Relaxed structures: Ni(111) on Nb2O5(111) (B-type pentoxide structure)

The metal film is strained to fit the substrate, and the learned potential PET-MAD placed it. DFT then relaxed the substrate's upper half and the film's two nearest planes, with the rest of the film rigid.

The substrate's slab alone (24 Nb and 60 O atoms), relaxed in r2SCAN+rVV10:
84
Lattice="6.8354 0 0 -0.7719 14.7427 0 0 0 27.9708" pbc="T T F"
O 2.577 1.034 5.5
O 2.191 8.405 5.5
O -0.003 7.089 5.931
O -0.389 14.46 5.931
O 2.406 4.895 5.97
O 2.02 12.266 5.97
O 0.567 2.934 6.226
O 0.181 10.305 6.226
Nb 2.459 2.632 6.434
O 4.447 2.813 6.386
Nb 2.073 10.003 6.434
O 4.061 10.184 6.386
Nb 2.106 6.618 6.453
Nb 1.72 13.99 6.453
O 3.912 7.046 7.075
O 3.526 14.417 7.075
O 5.759 5.018 7.196
O 5.373 12.39 7.196
Nb 5.933 3.211 7.415
Nb 5.808 6.946 7.417
Nb 5.547 10.582 7.415
Nb 5.422 14.318 7.417
O 1.11 6.429 7.998
O 0.724 13.801 7.998
O 2.33 2.026 8.12
O 1.944 9.398 8.12
O 6.578 1.318 8.31
O 6.192 8.69 8.31
O 0.539 3.811 9.027
O 0.153 11.182 9.027
O 4.784 3.158 9.089
O 4.398 10.53 9.089
O 5.743 6.174 9.511
O 5.357 13.545 9.511
Nb 0.945 5.501 9.843
O 2.858 5.498 9.834
Nb 0.559 12.872 9.843
O 2.472 12.87 9.834
Nb 1.108 1.869 9.9
Nb 0.722 9.241 9.9
O 1.449 0.139 10.266
O 1.063 7.511 10.266
O 4.326 0.739 10.394
O 3.94 8.11 10.394
O 2.54 2.739 10.819
Nb 4.466 2.765 10.797
Nb 4.309 6.381 10.76
O 2.155 10.111 10.817
Nb 4.081 10.139 10.798
Nb 3.923 13.751 10.762
O 6.453 2.144 11.059
O 6.067 9.517 11.058
O 0.552 5.083 11.576
O 0.166 12.455 11.577
O 4.824 4.434 11.659
O 4.438 11.808 11.658
O 5.58 6.907 12.324
O 5.197 14.277 12.325
O 2.985 6.205 12.488
O 2.604 13.58 12.496
O 4.383 1.83 12.817
O 3.998 9.205 12.813
O 1.503 1.31 13.065
O 1.115 8.69 13.06
Nb 6.374 1.26 13.241
Nb 5.987 8.633 13.242
Nb 6.257 5.025 13.268
Nb 5.875 12.398 13.272
O 6.454 3.245 13.583
O 6.065 10.618 13.586
Nb 2.968 1.804 14.025
Nb 2.582 9.177 14.021
Nb 2.87 5.746 14.188
Nb 2.487 13.115 14.196
O 0.879 5.635 14.258
O 0.497 13.003 14.262
O 4.729 5.364 14.412
O 4.347 12.738 14.414
O 2.741 3.564 14.521
O 2.363 10.934 14.527
O 6.159 0.817 14.88
O 5.773 8.186 14.879
O 3.214 0.159 15.007
O 2.827 7.534 14.998

The substrate's slab alone (24 Nb and 60 O atoms), relaxed in r2SCAN+rVV10:
84
Lattice="6.8354 0 0 -0.7719 14.7427 0 0 0 27.9708" pbc="T T F"
O 2.577 1.034 5.5
O 2.191 8.405 5.5
O -0.003 7.089 5.931
O -0.389 14.46 5.931
O 2.406 4.895 5.97
O 2.02 12.266 5.97
O 0.567 2.934 6.226
O 0.181 10.305 6.226
Nb 2.459 2.632 6.434
O 4.447 2.813 6.386
Nb 2.073 10.003 6.434
O 4.061 10.184 6.386
Nb 2.106 6.618 6.453
Nb 1.72 13.99 6.453
O 3.912 7.046 7.075
O 3.526 14.417 7.075
O 5.759 5.018 7.196
O 5.373 12.39 7.196
Nb 5.933 3.211 7.415
Nb 5.808 6.946 7.417
Nb 5.547 10.582 7.415
Nb 5.422 14.318 7.417
O 1.11 6.429 7.998
O 0.724 13.801 7.998
O 2.33 2.026 8.12
O 1.944 9.398 8.12
O 6.578 1.318 8.31
O 6.192 8.69 8.31
O 0.539 3.811 9.027
O 0.153 11.182 9.027
O 4.784 3.158 9.089
O 4.398 10.53 9.089
O 5.743 6.174 9.511
O 5.357 13.545 9.511
Nb 0.945 5.501 9.843
O 2.858 5.498 9.834
Nb 0.559 12.872 9.843
O 2.472 12.87 9.834
Nb 1.108 1.869 9.9
Nb 0.722 9.241 9.9
O 1.449 0.139 10.266
O 1.063 7.511 10.266
O 4.326 0.739 10.394
O 3.94 8.11 10.394
O 2.508 2.763 10.799
Nb 4.433 2.79 10.804
Nb 4.301 6.391 10.778
O 2.122 10.134 10.799
Nb 4.047 10.161 10.804
Nb 3.915 13.762 10.778
O 6.468 2.093 11.146
O 6.082 9.465 11.146
O 4.844 4.451 11.64
O 0.597 5.1 11.578
O 4.458 11.823 11.64
O 0.211 12.471 11.578
O 5.647 6.942 12.351
O 5.261 14.313 12.351
O 3.058 6.23 12.551
O 2.672 13.601 12.551
O 4.264 1.844 12.651
O 3.878 9.215 12.651
Nb 6.413 1.336 13.232
Nb 6.027 8.707 13.232
Nb 6.306 5.068 13.257
Nb 5.92 12.44 13.257
O 6.466 3.256 13.471
O 6.08 10.627 13.471
O 1.468 1.226 13.579
O 1.082 8.597 13.579
Nb 3.279 1.651 14.197
Nb 2.94 5.636 14.238
Nb 2.893 9.023 14.197
Nb 2.554 13.007 14.238
O 0.944 5.466 14.293
O 0.558 12.837 14.293
O 4.829 5.341 14.443
O 4.443 12.713 14.443
O 5.387 1.184 14.714
O 2.982 3.377 14.685
O 5.001 8.555 14.714
O 2.596 10.748 14.685
O 2.814 7.244 15.16
O 2.428 14.615 15.16

The strained film alone (76 Ni atoms), relaxed in r2SCAN+rVV10:
76
Lattice="6.8354 0 0 -0.7719 14.7427 0 0 0 27.9708" pbc="T T F"
Ni 4.233 0.619 17.409
Ni 6.71 1.395 17.409
Ni 2.353 2.171 17.409
Ni 4.83 2.947 17.409
Ni 0.473 3.723 17.409
Ni 2.95 4.499 17.409
Ni 5.428 5.275 17.409
Ni 1.07 6.051 17.409
Ni 3.548 6.827 17.409
Ni 6.025 7.603 17.409
Ni 1.668 8.379 17.409
Ni 4.146 9.155 17.409
Ni -0.212 9.931 17.409
Ni 2.265 10.707 17.409
Ni 4.743 11.482 17.409
Ni 0.385 12.258 17.409
Ni 2.863 13.034 17.409
Ni 5.341 13.81 17.409
Ni 0.983 14.586 17.409
Ni 5.652 0.42 19.375
Ni 1.295 1.196 19.375
Ni 3.772 1.972 19.375
Ni 6.25 2.748 19.375
Ni 1.892 3.524 19.375
Ni 4.37 4.299 19.375
Ni 0.012 5.075 19.375
Ni 2.49 5.851 19.375
Ni 4.967 6.627 19.375
Ni 0.61 7.403 19.375
Ni 3.088 8.179 19.375
Ni 5.565 8.955 19.375
Ni 1.208 9.731 19.375
Ni 3.685 10.507 19.375
Ni 6.163 11.283 19.375
Ni 1.805 12.059 19.375
Ni 4.283 12.835 19.375
Ni -0.075 13.611 19.375
Ni 2.403 14.387 19.375
Ni 0.237 0.225 21.346
Ni 2.715 1.001 21.346
Ni 5.193 1.777 21.346
Ni 0.835 2.553 21.346
Ni 3.313 3.329 21.346
Ni 5.79 4.105 21.346
Ni 1.432 4.88 21.346
Ni 3.91 5.657 21.346
Ni 6.388 6.432 21.346
Ni 2.03 7.208 21.346
Ni 4.508 7.984 21.346
Ni 0.15 8.76 21.346
Ni 2.628 9.536 21.346
Ni 5.105 10.312 21.346
Ni 0.748 11.088 21.346
Ni 3.225 11.864 21.346
Ni 5.703 12.64 21.346
Ni 1.345 13.416 21.346
Ni 3.823 14.192 21.346
Ni 4.168 0.742 23.347
Ni 6.645 1.518 23.347
Ni 2.287 2.294 23.347
Ni 4.765 3.07 23.347
Ni 0.407 3.846 23.347
Ni 2.885 4.622 23.347
Ni 5.363 5.398 23.347
Ni 1.005 6.174 23.347
Ni 3.483 6.95 23.347
Ni 5.96 7.726 23.347
Ni 1.603 8.502 23.347
Ni 4.08 9.277 23.347
Ni -0.277 10.053 23.347
Ni 2.2 10.829 23.347
Ni 4.678 11.605 23.347
Ni 0.32 12.381 23.347
Ni 2.798 13.157 23.347
Ni 5.276 13.933 23.347
Ni 0.918 14.709 23.347
